Relaxed point defects in TiN (Fm-3m)

Each is one defect in a periodic cell, named by the atoms that it adds and removes. Nearby atoms may have rearranged, and its site needn't be the most stable one. Unless it was free, the lattice is the bulk crystal's, which may come from another functional.

One Ti vacancy (N36Ti35), relaxed in r2SCAN:
71
Lattice="0 -4.2324 8.4648 8.4648 0 4.2324 -4.2324 8.4648 0" pbc="T T T"
N -2.116 4.232 0
Ti 2.045 -0.002 2.06
N 4.232 0 2.116
Ti -0.008 2.071 2.058
N 2.113 2.111 2.116
Ti -2.11 4.239 2.099
N 0.001 4.231 2.115
Ti 2.116 4.232 2.116
N -2.121 6.353 2.111
Ti -0.006 6.366 2.123
N -0.006 0.001 2.184
N 0 -2.116 4.232
N 2.089 -0.007 4.229
Ti 4.17 0.005 4.236
N 6.281 -0.006 4.234
Ti 6.404 2.045 4.23
Ti -2.116 2.116 4.232
N -0.009 2.115 4.23
Ti 2.094 2.102 4.223
N 4.235 2.089 4.225
N -2.118 4.231 4.233
Ti 0.001 4.232 4.233
N 2.117 4.235 4.223
Ti 4.229 4.17 4.238
Ti -2.134 6.342 4.226
N 4.231 6.281 4.227
N 0.001 6.35 4.234
Ti 2.161 6.407 4.224
Ti 0.005 0.003 4.295
Ti 4.232 -2.116 6.349
N 4.235 -0.009 6.347
Ti 6.407 -0.008 6.304
N 2.116 2.116 6.349
Ti 4.242 2.094 6.335
N 6.349 2.113 6.343
N -0.003 4.241 6.35
Ti 2.13 4.242 6.326
N 4.239 4.235 6.322
N 2.121 6.349 6.346
Ti 4.234 6.404 6.277
Ti -0.002 -2.172 6.42
N 2.111 -2.116 6.351
N -0.007 -0.003 6.376
Ti 2.102 -0.009 6.371
N -2.116 2.119 6.354
Ti -0.009 2.139 6.362
Ti -2.174 4.241 6.394
Ti 4.227 4.229 8.402
Ti 2.071 -2.174 8.473
N 4.231 -2.118 8.463
Ti 6.366 -2.11 8.471
N 0.001 -2.049 8.47
N 2.115 -0.003 8.474
Ti 4.232 0.001 8.464
N 6.35 0.001 8.464
Ti 0.003 0.063 8.459
N -0.003 2.143 8.472
Ti 2.139 2.13 8.474
N 4.241 2.117 8.468
Ti -2.172 2.188 8.467
N -2.049 4.238 8.463
Ti 0.063 4.227 8.461
N 2.143 4.239 8.468
N 4.238 4.231 10.514
Ti 4.239 -2.134 10.574
N 6.353 -2.121 10.586
N 4.231 0.001 10.583
Ti 6.342 -0.006 10.598
N 2.119 2.121 10.581
Ti 4.241 2.161 10.639
Ti 2.188 4.234 10.637
